Relaxed point defects in Sr4Ti3O10 (I4/mmm)

Each is one defect in a periodic cell, named by the atoms that it adds and removes. Nearby atoms may have rearranged, and its site needn't be the most stable one. Unless it was free, the lattice is the bulk crystal's, which may come from another functional.

One interstitial Si atom (O50SiSr20Ti15, net moment 1.1 μB), relaxed in r2SCAN with the lattice free:
86
Lattice="7.8796 3.8901 0.0318 3.9868 -7.8745 0.0504 17.718 -5.9271 -14.0635" pbc="T T T"
O 21.686 -11.83 -14.01
Ti 21.719 -9.863 -13.966
O 23.661 -9.893 -13.964
Ti 21.658 -5.951 -13.982
O 23.651 -5.97 -13.999
Ti 25.633 -6.012 -14.015
Ti 17.717 -5.948 -14.039
Ti 25.638 -9.908 -13.87
O 25.655 -7.94 -13.879
Sr 19.731 -11.811 -12.073
O 17.786 -9.781 -12.108
O 21.657 -9.829 -12.091
Sr 19.698 -7.911 -12.094
O 17.731 -5.983 -12.141
O 21.636 -5.905 -12.075
Sr 19.67 -3.99 -12.066
Sr 23.644 -4.013 -12.081
O 21.614 -2.113 -12.083
Sr 23.65 -7.912 -12.046
O 15.701 -5.924 -10.267
O 17.7 -3.942 -10.268
O 15.757 -9.84 -10.187
O 13.744 -3.938 -10.221
Ti 17.721 -9.839 -10.116
O 19.705 -9.844 -10.109
O 17.707 -7.877 -10.093
O 21.681 -7.911 -10.108
Ti 21.653 -5.956 -10.053
Ti 13.774 -5.921 -10.069
Ti 17.671 -5.916 -10.129
O 19.673 -5.949 -10.068
Ti 17.722 -2.011 -10.096
O 19.674 -2.013 -10.119
O 21.632 -3.988 -10.044
Sr 15.657 -3.837 -8.467
Sr 15.731 -7.942 -8.414
Sr 19.728 -7.925 -8.379
Sr 11.797 -3.94 -8.4
O 17.482 -5.744 -8.279
Sr 19.638 -4.045 -8.297
O 17.704 -2.054 -8.173
O 13.713 -1.994 -8.191
O 13.857 -9.878 -8.149
O 13.84 -5.832 -8.147
Sr 16.8 -5.73 -6.038
O 15.667 -7.91 -5.865
O 8.276 -4.169 -5.877
O 11.941 -7.677 -5.824
O 11.831 -4.015 -5.8
O 15.667 -3.708 -5.81
Sr 9.918 -5.975 -5.655
Sr 13.816 -2.084 -5.655
Sr 10.121 -2.004 -5.721
Sr 13.635 -5.912 -5.621
Si 15.112 0.962 -5.499
O 14.082 0.132 -4.352
O 8.062 -2.126 -4.266
O 9.884 -7.977 -3.938
Ti 11.819 -7.904 -3.934
O 15.69 -5.955 -3.87
O 11.939 -1.982 -3.891
Ti 11.722 -0.034 -3.895
Ti 11.921 -3.977 -3.787
O 13.833 -3.98 -3.787
O 9.873 -0.112 -3.807
O 11.873 -5.977 -3.726
Ti 15.769 -4.006 -3.739
O 7.928 -5.925 -3.613
Ti 8.121 -4.121 -3.559
O 9.943 -4.016 -3.633
O 4.148 -3.926 -2.023
O 7.833 -0.233 -1.967
O 11.927 -3.918 -1.86
O 7.783 -3.766 -1.858
Sr 5.877 -1.968 -1.855
O 3.982 -0.099 -1.938
Sr 10.01 -6.058 -1.762
Sr 5.909 -5.959 -1.758
Sr 9.945 -1.977 -1.788
Sr 9.861 1.899 -1.85
O 7.904 1.903 -0.062
O 7.936 -5.929 -0.022
O 9.883 -3.998 0.045
O 3.963 -1.98 0.03
O 1.987 -0.008 0.011
O 9.895 -0.048 -0.047
